Relaxed structures from a DFT study of Cd on Ga's site at the intrinsic stacking fault on (111) in GaP (F-43m)

They can include metastable forms, forms that only their symmetry keeps from distorting, and reference structures, such as a clean host or a free molecule. Many lattices were held, and may come from another functional. Learned potentials proposed many of the starting structures, and made any amorphous part.

A periodic cell with the fault and a point defect at one site (1 Cd, 95 Ga and 96 P atoms, charge -1), relaxed in r2SCAN:
192
Lattice="11.5961 -6.695 0 0 13.3901 0 0 0 25.2799" pbc="T T T"
Ga 0.007 0.004 0.012
Ga 3.86 0.004 0.012
Ga 1.934 3.34 0.012
P 5.801 -3.348 2.349
P 9.666 -3.349 2.346
P 7.732 -0.003 2.35
P 5.797 3.346 2.346
P 9.661 3.347 2.35
P 0.002 6.697 2.349
P 3.864 6.697 2.35
P 7.731 6.692 2.35
P 1.933 10.044 2.346
P 3.883 -0.01 2.38
P 1.933 3.367 2.38
P 11.58 6.685 2.38
Ga 7.734 -4.466 3.133
Ga 1.934 -1.115 3.14
Ga 9.666 -1.117 3.133
Ga 0.002 2.231 3.14
Ga 3.865 2.231 3.14
Ga 7.73 2.23 3.133
Ga 5.797 5.578 3.133
Ga 0 8.929 3.133
Ga 3.866 8.929 3.133
Ga 5.808 -1.122 3.155
Ga 1.933 5.59 3.155
Ga 9.655 5.573 3.155
P 7.732 -4.465 5.505
P 5.806 -1.121 5.521
P 9.665 -1.117 5.505
P -0.001 2.232 5.511
P 3.868 2.232 5.511
P 7.73 2.231 5.505
P 1.933 5.587 5.521
P 5.797 5.578 5.505
P 9.656 5.575 5.521
P 0 8.928 5.505
P 3.866 8.928 5.505
P 1.933 12.272 5.511
Ga 9.663 -5.58 6.297
Ga 3.866 -2.232 6.297
Ga 7.737 -2.235 6.3
Ga 1.934 1.116 6.294
Ga 5.799 1.115 6.297
Ga 9.664 1.116 6.29
Ga 0.001 4.464 6.297
Ga 3.866 4.464 6.297
Ga 7.726 4.46 6.301
Ga 1.933 7.818 6.3
Ga 5.799 7.81 6.29
Ga 0 11.158 6.297
P 9.663 -5.579 8.663
P 3.865 -2.232 8.663
P 7.734 -2.233 8.666
P 1.933 1.116 8.661
P 5.798 1.116 8.664
P 9.663 1.116 8.657
P 0 4.463 8.663
P 3.866 4.463 8.663
P 7.728 4.462 8.666
P 1.933 7.814 8.666
P 5.798 7.81 8.657
P 0 11.158 8.663
Ga 9.665 -3.348 9.461
Ga 0.001 0 9.457
Ga 3.865 0 9.457
Ga 7.732 0.001 9.455
Ga 1.933 3.347 9.457
Ga 5.797 3.347 9.462
Ga 9.664 3.347 9.455
Ga -0.001 6.696 9.454
Ga 3.867 6.695 9.455
Ga 7.73 6.696 9.455
Ga 1.933 10.044 9.461
Ga 5.798 10.041 9.454
P 9.663 -3.347 11.835
P 0.001 0.001 11.832
P 3.865 0.001 11.832
P 7.731 0.003 11.83
P 11.594 -0.001 11.829
P 1.933 3.347 11.832
P 5.799 3.348 11.836
P 9.665 3.346 11.83
P 3.867 6.694 11.829
P 7.73 6.698 11.83
P 1.933 10.042 11.835
P 5.796 10.041 11.829
Ga 9.664 -5.58 12.632
Ga 3.866 -2.231 12.632
Ga 7.726 -2.229 12.625
Ga 1.933 1.116 12.636
Ga 5.798 1.115 12.632
Ga 9.663 1.116 12.633
Ga 0.001 4.464 12.631
Ga 3.864 4.464 12.632
Ga 7.735 4.466 12.625
Ga 1.933 7.806 12.625
Ga 5.798 7.811 12.633
Ga -0.001 11.159 12.632
P 9.666 -5.577 15.003
P 3.863 -2.23 15.003
P 7.72 -2.225 14.994
P 1.933 1.116 15.008
P 5.796 1.118 15.003
P 9.664 1.116 15.007
P 0 4.461 15.003
P 3.866 4.461 15.003
P 7.743 4.47 14.995
P 1.933 7.799 14.994
P 5.798 7.811 15.006
P 0.003 11.16 15.003
Ga 5.793 -3.346 15.8
Ga 9.65 -3.339 15.783
Ga 0.001 0.001 15.81
Ga 3.865 0.001 15.809
Ga 7.727 0.004 15.8
Ga 1.933 3.347 15.809
Ga 9.669 3.35 15.8
Ga 5.812 3.356 15.783
Ga -0.001 6.69 15.8
Ga 3.867 6.69 15.8
Ga 7.735 6.699 15.8
Ga 1.933 10.027 15.783
P 9.645 -3.336 18.133
P 5.818 3.359 18.133
P 1.933 10.021 18.133
P 5.792 -3.345 18.161
P 0.006 0.004 18.167
P 3.86 0.004 18.167
P 7.726 0.005 18.161
P 1.933 3.341 18.167
P 9.67 3.35 18.162
P -0.001 6.689 18.161
P 3.867 6.689 18.161
P 7.736 6.7 18.161
Ga 11.568 -4.446 18.949
Ga 3.895 2.249 18.948
Ga 1.933 12.241 18.949
Ga 7.727 -4.457 18.951
Ga 5.791 -1.111 18.957
Ga 9.657 -1.115 18.951
Ga 7.736 2.238 18.951
Ga 1.934 5.571 18.957
Ga 5.806 5.58 18.951
Ga 9.672 5.584 18.957
Ga 0.004 8.92 18.951
Ga 3.862 8.92 18.951
P 11.494 -4.404 21.274
P 5.787 -1.109 21.321
P 9.642 -1.098 21.317
P 7.759 2.242 21.316
P 11.592 2.203 21.317
P 3.969 2.292 21.273
P 1.934 5.565 21.321
P 5.821 5.598 21.316
P 9.676 5.586 21.322
P 3.871 8.899 21.316
P 7.704 8.937 21.317
P 1.933 12.155 21.273
Ga 9.645 -5.556 22.089
Ga 7.718 -2.224 22.098
Ga 11.568 -2.228 22.088
Cd 1.935 1.116 22.11
Ga 5.817 1.139 22.088
Ga 9.664 1.116 22.102
Ga 3.896 4.468 22.088
Ga 7.745 4.471 22.098
Ga 1.933 7.796 22.098
Ga 5.799 7.811 22.102
Ga 0.011 11.131 22.089
Ga 3.855 11.131 22.089
P 9.67 -5.581 24.468
P 3.864 -2.226 24.468
P 7.73 -2.231 24.471
P 5.793 1.114 24.468
P 9.664 1.116 24.475
P 0.005 4.459 24.468
P 3.862 4.459 24.468
P 7.733 4.464 24.471
P 1.934 7.809 24.471
P 5.799 7.81 24.475
P 0.002 11.164 24.468
P 1.934 1.116 24.609
Ga 5.792 -3.344 25.254
Ga 9.667 -3.349 25.251
Ga 7.725 0.003 25.255
Ga 5.796 3.345 25.251
Ga 9.671 3.351 25.255
Ga 0.001 6.687 25.254
Ga 3.866 6.687 25.255
Ga 7.738 6.699 25.255
Ga 1.933 10.046 25.251

A periodic cell with the fault and a point defect at one site (1 Cd, 95 Ga and 96 P atoms, charge -1), relaxed in r2SCAN:
192
Lattice="11.5961 -6.695 0 0 13.3901 0 0 0 25.2799" pbc="T T T"
P 9.667 -3.351 2.345
P 5.796 -3.346 2.348
P 3.859 -0.001 2.345
P 1.928 3.344 2.345
P 5.799 3.349 2.348
P 9.664 3.354 2.345
P -0.001 6.694 2.348
P 7.736 6.694 2.345
P 1.93 10.049 2.345
P 7.73 0.001 2.351
P 3.864 6.695 2.351
P -0.001 0 2.486
Ga 7.733 -4.465 3.129
Ga 5.791 -1.111 3.131
Ga 9.663 -1.123 3.131
Ga 3.862 2.23 3.128
Ga 7.737 2.236 3.131
Ga 1.932 5.572 3.131
Ga 5.804 5.584 3.131
Ga 0 8.931 3.128
Ga 3.858 8.931 3.131
Ga 1.926 -1.112 3.168
Ga 0 2.226 3.169
Ga 9.669 5.583 3.168
P 7.731 -4.463 5.504
P 1.949 -1.124 5.537
P 5.798 -1.117 5.506
P 9.664 -1.112 5.506
P 3.863 2.232 5.503
P 7.727 2.233 5.506
P -0.001 2.253 5.537
P 1.93 5.583 5.506
P 5.796 5.578 5.506
P 9.645 5.571 5.537
P -0.001 8.93 5.503
P 3.867 8.928 5.506
Ga 9.663 -5.578 6.296
Ga 3.874 -2.236 6.311
Ga 7.732 -2.231 6.289
Ga 1.931 1.117 6.296
Ga 5.795 1.115 6.289
Ga 9.662 1.12 6.289
Ga -0.001 4.476 6.311
Ga 3.862 4.464 6.289
Ga 7.72 4.459 6.311
Ga 1.933 7.815 6.289
Ga 5.799 7.81 6.289
Ga -0.001 11.161 6.296
P 9.661 -5.576 8.666
P 3.872 -2.234 8.676
P 7.731 -2.23 8.66
P 1.933 1.119 8.666
P 5.796 1.117 8.66
P 9.662 1.119 8.66
P -0.001 4.474 8.676
P 3.863 4.465 8.66
P 7.722 4.461 8.676
P 1.932 7.814 8.66
P 5.798 7.812 8.66
P -0.001 11.158 8.666
Ga 5.803 -3.349 9.461
Ga 9.663 -3.344 9.457
Ga -0.001 0.002 9.454
Ga 3.865 0.001 9.457
Ga 7.73 0.002 9.453
Ga 5.791 3.346 9.461
Ga 9.662 3.349 9.457
Ga 1.932 3.351 9.457
Ga -0.001 6.704 9.461
Ga 3.865 6.697 9.453
Ga 7.729 6.697 9.457
Ga 1.933 10.044 9.457
P 5.8 -3.347 11.838
P 9.662 -3.346 11.834
P 0 0.002 11.833
P 3.865 0.002 11.834
P 7.73 0.002 11.832
P 1.933 3.349 11.834
P 5.795 3.348 11.838
P 9.664 3.348 11.834
P 0 6.7 11.838
P 3.865 6.697 11.832
P 7.73 6.697 11.834
P 1.932 10.043 11.834
Ga 9.663 -5.578 12.631
Ga 3.864 -2.23 12.627
Ga 7.731 -2.229 12.633
Ga 1.932 1.117 12.631
Ga 5.798 1.116 12.633
Ga 9.661 1.118 12.633
Ga -0.001 4.464 12.627
Ga 3.864 4.466 12.633
Ga 7.731 4.465 12.627
Ga 1.934 7.813 12.633
Ga 5.797 7.811 12.633
Ga 0 11.16 12.631
P 9.665 -5.578 15.006
P 3.863 -2.229 15
P 7.731 -2.23 15.007
P 1.933 1.117 15.006
P 5.799 1.117 15.007
P 9.664 1.117 15.007
P 0.001 4.461 15
P 3.866 4.465 15.007
P 7.735 4.466 15
P 1.934 7.812 15.007
P 5.798 7.812 15.007
P 0.001 11.16 15.006
Ga 5.794 -3.343 15.793
Ga 9.665 -3.347 15.8
Ga 0.001 0.002 15.804
Ga 3.866 0.001 15.799
Ga 7.732 0.001 15.802
Ga 1.933 3.348 15.799
Ga 9.664 3.349 15.799
Ga 5.804 3.352 15.793
Ga 0.001 6.69 15.793
Ga 3.866 6.696 15.802
Ga 7.732 6.696 15.799
Ga 1.934 10.045 15.799
P 9.664 -3.35 18.16
P 5.789 -3.341 18.151
P 0.001 0 18.165
P 3.864 0.001 18.16
P 7.732 0 18.164
P 1.934 3.345 18.16
P 9.667 3.349 18.16
P 5.81 3.354 18.151
P 0.001 6.683 18.151
P 3.866 6.695 18.164
P 7.734 6.696 18.16
P 1.931 10.044 18.16
Ga 7.719 -4.456 18.937
Ga 3.879 2.239 18.938
Ga 0.001 8.912 18.937
Ga 1.933 -1.115 18.964
Ga 5.796 -1.113 18.955
Ga 9.664 -1.121 18.955
Ga 0.001 2.231 18.964
Ga 7.737 2.233 18.954
Ga 1.935 5.574 18.955
Ga 5.803 5.582 18.955
Ga 9.665 5.58 18.964
Ga 3.862 8.928 18.955
P 7.712 -4.453 21.288
P 1.928 -1.113 21.323
P 5.793 -1.112 21.317
P 9.663 -1.124 21.317
P 0.001 2.224 21.323
P 3.885 2.242 21.288
P 7.738 2.234 21.317
P 1.935 5.572 21.317
P 5.805 5.583 21.317
P 9.67 5.583 21.323
P 0.001 8.904 21.288
P 3.859 8.929 21.317
Ga 9.635 -5.562 22.105
Ga 3.858 -2.228 22.113
Ga 7.724 -2.231 22.107
Ga 1.963 1.132 22.105
Ga 5.803 1.122 22.107
Ga 9.668 1.108 22.106
Ga 0.001 4.453 22.113
Ga 3.874 4.464 22.107
Ga 7.74 4.468 22.113
Ga 1.93 7.804 22.107
Ga 5.795 7.817 22.107
Ga 0.001 11.125 22.105
P 9.558 -5.519 24.429
P 2.034 1.174 24.43
P 0 11.039 24.43
P 3.853 -2.225 24.477
P 7.708 -2.213 24.472
P 5.825 1.126 24.472
P 9.659 1.087 24.472
P 0 4.449 24.478
P 3.887 4.481 24.472
P 7.743 4.47 24.477
P 1.937 7.782 24.472
P 5.771 7.821 24.472
Ga 9.634 -3.343 25.245
Ga 3.884 0.024 25.245
Ga 9.675 3.319 25.245
Ga 1.963 3.351 25.245
Ga 7.711 6.718 25.245
Ga 1.921 10.014 25.245
Cd 11.593 -6.694 25.268
Ga 5.785 -3.34 25.255
Ga 7.731 0 25.258
Ga 5.812 3.355 25.255
Ga 0 6.679 25.255
Ga 3.865 6.695 25.257
